Relaxed crystal structures

Y3MgH8 (Pm-3m), relaxed in r2SCAN:
{"group": "Pm-3m", "cell": {"a": 5.1}, "sites": [["Y", "3c", 0, 0.5, 0.5], ["Mg", "1a", 0, 0, 0], ["H", "8g", 0.2427, 0.2427, 0.2427]]}

YMgOsH6 (F-43m), relaxed in r2SCAN:
{"group": "F-43m", "cell": {"a": 6.929}, "sites": [["Os", "4a", 0, 0, 0], ["Y", "4c", 0.25, 0.25, 0.25], ["Mg", "4d", 0.75, 0.75, 0.75], ["H", "24f", 0.2495, 0, 0]]}

YOsH6 (I-4m2), relaxed in r2SCAN:
{"group": "I-4m2", "cell": {"a": 4.795, "c": 7.254}, "sites": [["Y", "2a", 0, 0, 0], ["Os", "2c", 0, 0.5, 0.25], ["H", "4f", 0, 0.5, 0.0161], ["H", "8h", 0.2524, 0.7524, 0.25]]}

YCr2H6 (Pmma), relaxed in PBEsol:
{"group": "Pmma", "cell": {"a": 7.429, "b": 4.371, "c": 4.283}, "sites": [["Y", "2e", 0.25, 0, 0.2422], ["Cr", "4j", 0.0843, 0.5, 0.7234], ["H", "4g", 0, 0.25, 0], ["H", "4h", 0, 0.2103, 0.5], ["H", "4k", 0.25, 0.2275, 0.7531]]}

YCo2H6 (Fm-3m), relaxed in PBEsol:
{"group": "Fm-3m", "cell": {"a": 6.601}, "sites": [["Y", "4a", 0, 0, 0], ["Co", "8c", 0.25, 0.25, 0.25], ["H", "24d", 0, 0.25, 0.25]]}

LiYReH6 (F-43m), relaxed in r2SCAN:
{"group": "F-43m", "cell": {"a": 6.993}, "sites": [["Re", "4a", 0, 0, 0], ["Y", "4c", 0.25, 0.25, 0.25], ["Li", "4d", 0.75, 0.75, 0.75], ["H", "24f", 0.2505, 0, 0]]}

YOsBeH6 (F-43m), relaxed in PBEsol:
{"group": "F-43m", "cell": {"a": 6.826}, "sites": [["Os", "4a", 0, 0, 0], ["Y", "4c", 0.25, 0.25, 0.25], ["Be", "4b", 0.5, 0.5, 0.5], ["H", "24f", 0.2561, 0, 0]]}

YMnH8 (Fm-3m), relaxed in PBEsol:
{"group": "Fm-3m", "cell": {"a": 6.275}, "sites": [["Mn", "4a", 0, 0, 0], ["Y", "4b", 0.5, 0.5, 0.5], ["H", "32f", 0.1433, 0.1433, 0.1433]]}

YMnH8 (I-4m2), relaxed in r2SCAN:
{"group": "I-4m2", "cell": {"a": 4.526, "c": 6.588}, "sites": [["Y", "2a", 0, 0, 0], ["Mn", "2b", 0, 0, 0.5], ["H", "8i", 0.2131, 0, 0.3186], ["H", "8i", 0.324, 0, 0.5712]]}

YHf2H6 (I4/mmm), relaxed in r2SCAN:
{"group": "I4/mmm", "cell": {"a": 3.397, "c": 14.831}, "sites": [["Y", "2a", 0, 0, 0], ["Hf", "4e", 0, 0, 0.3287], ["H", "4d", 0, 0.5, 0.25], ["H", "8g", 0, 0.5, 0.0966]]}

YTa2H6 (I4/mmm), relaxed in PBEsol:
{"group": "I4/mmm", "cell": {"a": 3.342, "c": 13.812}, "sites": [["Y", "2a", 0, 0, 0], ["Ta", "4e", 0, 0, 0.3207], ["H", "4d", 0, 0.5, 0.25], ["H", "8g", 0, 0.5, 0.1033]]}
